Relaxed structures: Fm-3m PbF2(110) on I-42d AgAlSe2(101)

3 cells of PbF2(110) on 2 of AgAlSe2(101), with [001] along [010]; the film is strained by +1.4% and −0.8% in the plane and −0.3% along its normal. The learned potential PET-MAD placed the film on the substrate, for up to three pairs of terminations. DFT then relaxed up to 6 Å on each side of the interface, with the rest of the substrate held and the rest of the film rigid, and the same atoms of each slab alone.

The interface (16 Ag, 16 Al, 54 F, 27 Pb and 32 Se atoms), relaxed in r2SCAN+rVV10:
145
Lattice="5.9761 0 0 0 12.4091 0 0 0 51.84" pbc="T T F"
Se 3.868 2.917 6.726
Se 0.88 9.122 6.726
Ag 5.735 1.438 7.322
Ag 2.747 7.642 7.322
Ag 5.642 4.197 8.099
Ag 2.654 10.402 8.099
Se 1.631 0.427 8.587
Se 4.619 6.631 8.587
Al 3.069 2.38 8.87
Al 0.081 8.584 8.87
Se 1.736 4.245 9.649
Se 4.724 10.45 9.649
Al 2.989 6.187 10.294
Al 0.001 12.392 10.294
Se 4.474 1.778 10.749
Se 1.486 7.982 10.749
Ag 0 3.775 11.595
Ag 2.988 9.979 11.595
Se 4.264 5.686 12.249
Se 1.276 11.89 12.249
Ag 2.988 1.392 12.904
Ag 0 7.597 12.904
Se 1.494 3.408 13.749
Se 4.482 9.613 13.749
Al 2.988 5.214 14.213
Al 0 11.418 14.213
Se 4.7 0.92 14.868
Se 1.712 7.125 14.868
Al 0 2.831 15.523
Al 2.988 9.036 15.523
Se 4.482 4.637 15.986
Se 1.494 10.842 15.986
Ag 2.988 0.448 16.832
Ag 0 6.653 16.832
Se 1.276 2.359 17.487
Se 4.264 8.564 17.487
Ag 2.988 4.27 18.141
Ag 0 10.475 18.141
Se 4.482 0.082 18.987
Se 1.494 6.286 18.987
Al 0 1.887 19.451
Al 2.988 8.092 19.451
Se 4.7 3.798 20.105
Se 1.712 10.003 20.105
Al 0 5.709 20.76
Al 2.988 11.914 20.76
Se 1.494 1.311 21.224
Se 4.482 7.515 21.224
Ag 2.815 3.457 21.937
Ag 5.948 9.564 22.07
Se 4.265 11.479 22.744
Se 1.25 5.364 22.765
Ag 0.129 0.886 23.488
Ag 3.205 7.071 23.477
Se 4.481 2.963 23.942
Se 1.558 9.073 24.149
Al 5.916 4.756 24.674
Al 3.007 10.902 24.699
Se 1.697 0.312 25.549
Al 2.955 2.347 25.637
Se 4.661 6.59 25.58
Al 0.044 8.556 25.903
Se 1.34 3.924 26.419
Se 4.597 10.412 26.431
F 3.979 2.182 27.019
F 0.874 8.408 27.39
Pb 3.426 4.457 28.535
Pb 3.201 8.309 28.473
Pb 3.214 0.166 28.551
F 4.786 6.411 28.775
F 2.017 6.258 28.885
F 2.311 10.484 29.075
F 2.657 2.266 29.466
F 4.662 0.095 30.414
F 4.631 8.543 30.497
Pb 0.391 10.46 30.548
F 1.651 0.138 30.59
Pb 0.487 2.307 30.562
F 4.795 4.313 30.642
Pb 0.3 6.397 30.564
F 1.743 8.43 30.633
F 1.715 4.352 30.701
F 1.722 2.218 32.521
F 1.711 10.525 32.52
Pb 3.372 0.177 32.581
F 4.88 2.148 32.585
Pb 3.324 4.337 32.632
Pb 3.307 8.436 32.619
F 4.838 10.584 32.633
F 1.909 6.381 32.724
F 4.732 6.391 32.7
F 1.819 0.174 34.705
F 4.807 0.174 34.705
Pb 0.325 2.242 34.705
F 1.819 4.31 34.705
F 4.807 4.31 34.705
Pb 0.325 6.379 34.705
F 1.819 8.447 34.705
F 4.807 8.447 34.705
Pb 0.325 10.515 34.705
Pb 3.313 0.174 36.782
F 1.819 2.242 36.782
F 4.807 2.242 36.782
Pb 3.313 4.31 36.782
F 1.819 6.379 36.782
F 4.807 6.379 36.782
Pb 3.313 8.447 36.782
F 1.819 10.515 36.782
F 4.807 10.515 36.782
F 1.819 0.174 38.859
F 4.807 0.174 38.859
Pb 0.325 2.242 38.859
F 1.819 4.31 38.859
F 4.807 4.31 38.859
Pb 0.325 6.379 38.859
F 1.819 8.447 38.859
F 4.807 8.447 38.859
Pb 0.325 10.515 38.859
Pb 3.311 0.175 40.91
F 1.833 2.239 40.924
F 4.795 2.247 40.924
Pb 3.311 4.311 40.91
F 1.833 6.376 40.924
F 4.795 6.383 40.924
Pb 3.311 8.447 40.91
F 1.833 10.512 40.924
F 4.795 10.52 40.924
F 1.896 0.174 43.114
F 4.728 0.173 43.113
Pb 0.324 2.24 43.145
F 1.896 4.31 43.114
F 4.728 4.309 43.113
Pb 0.324 6.376 43.145
F 1.896 8.447 43.114
F 4.728 8.445 43.113
Pb 0.324 10.513 43.145
Pb 3.315 0.155 45.013
F 1.907 2.249 44.962
F 4.726 2.245 44.967
Pb 3.315 4.292 45.013
F 1.907 6.385 44.962
F 4.726 6.381 44.967
Pb 3.315 8.428 45.013
F 1.907 10.521 44.962
F 4.726 10.517 44.967

The strained slab of Fm-3m PbF2(110) alone (54 F and 27 Pb atoms), relaxed in r2SCAN+rVV10:
81
Lattice="5.9761 0 0 0 12.4091 0 0 0 30.24" pbc="T T F"
Pb 3.305 0.166 6.92
Pb 3.308 4.301 6.917
Pb 3.307 8.432 6.92
F 1.902 2.242 6.971
F 4.716 2.238 6.97
F 1.9 6.376 6.969
F 4.716 6.375 6.973
F 1.903 10.514 6.966
F 4.708 10.512 6.97
F 1.887 0.169 8.802
F 4.72 0.172 8.802
Pb 0.321 2.238 8.784
F 1.886 4.312 8.799
F 4.726 4.303 8.799
Pb 0.313 6.376 8.785
F 1.883 8.446 8.801
F 4.722 8.441 8.802
Pb 0.313 10.512 8.777
Pb 3.297 0.168 11.007
F 1.819 2.237 10.989
F 4.786 2.241 10.987
Pb 3.303 4.308 11.003
F 1.82 6.371 10.98
F 4.778 6.388 10.996
Pb 3.295 8.448 11.003
F 1.808 10.506 10.977
F 4.787 10.514 10.987
F 1.807 0.172 13.042
F 4.795 0.172 13.042
Pb 0.313 2.24 13.042
F 1.807 4.308 13.042
F 4.795 4.308 13.042
Pb 0.313 6.376 13.042
F 1.807 8.444 13.042
F 4.795 8.444 13.042
Pb 0.313 10.512 13.042
Pb 3.301 0.172 15.119
F 1.807 2.24 15.119
F 4.795 2.24 15.119
Pb 3.301 4.308 15.119
F 1.807 6.376 15.119
F 4.795 6.376 15.119
Pb 3.301 8.444 15.119
F 1.807 10.512 15.119
F 4.795 10.512 15.119
F 1.807 0.172 17.197
F 4.795 0.172 17.197
Pb 0.313 2.24 17.197
F 1.807 4.308 17.197
F 4.795 4.308 17.197
Pb 0.313 6.376 17.197
F 1.807 8.444 17.197
F 4.795 8.444 17.197
Pb 0.313 10.512 17.197
Pb 3.299 0.172 19.247
Pb 3.299 4.308 19.247
Pb 3.299 8.445 19.247
F 1.821 2.237 19.261
F 4.784 2.244 19.261
F 1.821 6.373 19.261
F 4.784 6.381 19.261
F 1.821 10.509 19.261
F 4.784 10.517 19.261
F 1.884 0.172 21.452
F 4.716 0.17 21.45
Pb 0.312 2.237 21.482
F 1.884 4.308 21.452
F 4.716 4.306 21.45
Pb 0.312 6.374 21.482
F 1.884 8.444 21.452
F 4.716 8.443 21.45
Pb 0.312 10.51 21.482
F 1.896 2.246 23.299
F 4.715 2.242 23.304
F 1.896 6.383 23.299
F 4.715 6.379 23.304
F 1.896 10.519 23.299
F 4.715 10.515 23.304
Pb 3.303 0.153 23.35
Pb 3.303 4.289 23.35
Pb 3.303 8.426 23.35

The interface (16 Ag, 16 Al, 54 F, 27 Pb and 32 Se atoms), relaxed in r2SCAN+rVV10:
145
Lattice="5.9761 0 0 0 12.4091 0 0 0 51.84" pbc="T T F"
Se 1.581 0.528 6.69
Se 4.569 6.733 6.69
Se 1.657 4.367 7.513
Se 4.645 10.572 7.513
Al 2.615 2.254 7.798
Al 5.603 8.458 7.798
Al 3.016 6.144 8.35
Al 0.028 12.348 8.35
Se 4.627 1.885 8.937
Se 1.639 8.09 8.937
Ag 0.173 3.979 9.642
Ag 3.161 10.183 9.642
Se 4.255 5.691 10.369
Se 1.267 11.896 10.369
Ag 3 1.404 10.956
Ag 0.012 7.609 10.956
Se 1.494 3.408 11.859
Se 4.482 9.613 11.859
Al 2.988 5.214 12.323
Al 0 11.418 12.323
Se 4.7 0.92 12.978
Se 1.712 7.125 12.978
Al 0 2.831 13.632
Al 2.988 9.036 13.632
Se 4.482 4.637 14.096
Se 1.494 10.842 14.096
Ag 2.988 0.448 14.942
Ag 0 6.653 14.942
Se 1.276 2.359 15.597
Se 4.264 8.564 15.597
Ag 2.988 4.27 16.251
Ag 0 10.475 16.251
Se 4.482 0.082 17.097
Se 1.494 6.286 17.097
Al 0 1.887 17.561
Al 2.988 8.092 17.561
Se 4.7 3.798 18.215
Se 1.712 10.003 18.215
Al 0 5.709 18.87
Al 2.988 11.914 18.87
Se 1.494 1.311 19.334
Se 4.482 7.515 19.334
Ag 2.988 3.326 20.179
Ag 0 9.531 20.179
Se 1.276 5.237 20.834
Se 4.264 11.442 20.834
Ag 0.034 0.89 21.509
Ag 3.001 7.133 21.506
Se 4.533 2.946 22.285
Se 1.487 9.148 22.346
Al 0.02 4.746 22.808
Al 3.002 10.924 22.801
Se 1.78 0.481 23.424
Se 4.742 6.689 23.449
Al 3.066 2.417 24.093
Al 0.093 8.56 24.218
Se 1.627 4.3 24.523
Se 4.554 10.435 24.57
Ag 5.639 0.427 24.871
Ag 2.799 6.724 25.118
Ag 0.297 2.886 26.133
Se 3.921 1.852 26.191
Ag 2.8 9.63 26.209
Se 0.935 7.964 26.314
F 0.709 2.665 28.42
F 3.032 10.406 28.473
Pb 4.587 8.097 28.648
F 3.125 6.16 28.719
Pb 4.586 12.216 28.722
Pb 4.633 4.078 28.765
F 5.93 6.13 28.819
F 5.885 10.24 28.8
F 3.984 1.983 29.626
F 0.124 12.37 30.543
Pb 1.681 2.088 30.608
Pb 1.608 6.188 30.589
F 5.951 8.206 30.572
F 3.158 8.261 30.57
Pb 1.564 10.258 30.569
F 3.178 12.13 30.587
F 0.042 4.092 30.682
F 3.014 4.179 30.683
F 0.151 2.041 32.717
F 3.08 2.007 32.721
F 0.116 10.323 32.704
Pb 4.598 12.373 32.734
Pb 4.598 4.103 32.769
F 0.07 6.158 32.775
F 3.117 6.198 32.755
Pb 4.574 8.24 32.758
F 3.108 10.311 32.763
Pb 1.601 2.038 34.798
F 0.107 4.106 34.798
F 3.095 4.106 34.798
Pb 1.601 6.174 34.798
F 0.107 8.243 34.798
F 3.095 8.243 34.798
Pb 1.601 10.311 34.798
F 0.107 12.379 34.798
F 3.095 12.379 34.798
F 0.107 2.038 36.876
F 3.095 2.038 36.876
Pb 4.589 4.106 36.876
F 0.107 6.174 36.876
F 3.095 6.174 36.876
Pb 4.589 8.243 36.876
F 0.107 10.311 36.876
F 3.095 10.311 36.876
Pb 4.589 12.379 36.876
Pb 1.601 2.038 38.953
F 0.107 4.106 38.953
F 3.095 4.106 38.953
Pb 1.601 6.174 38.953
F 0.107 8.243 38.953
F 3.095 8.243 38.953
Pb 1.601 10.311 38.953
F 0.107 12.379 38.953
F 3.095 12.379 38.953
F 0.095 2.043 41.018
F 3.109 2.035 41.018
Pb 4.587 4.107 41.003
F 0.095 6.179 41.018
F 3.109 6.172 41.018
Pb 4.587 8.243 41.003
F 0.095 10.316 41.018
F 3.109 10.308 41.018
Pb 4.587 12.38 41.003
Pb 1.599 2.036 43.239
F 0.028 4.105 43.207
F 3.172 4.106 43.208
Pb 1.599 6.172 43.239
F 0.028 8.241 43.207
F 3.172 8.243 43.208
Pb 1.599 10.309 43.239
F 0.028 12.378 43.207
F 3.172 12.379 43.208
F 0.026 2.041 45.061
F 3.183 2.045 45.055
Pb 4.591 4.088 45.106
F 0.026 6.177 45.061
F 3.183 6.181 45.055
Pb 4.591 8.224 45.106
F 0.026 10.313 45.061
F 3.183 10.317 45.055
Pb 4.591 12.36 45.106
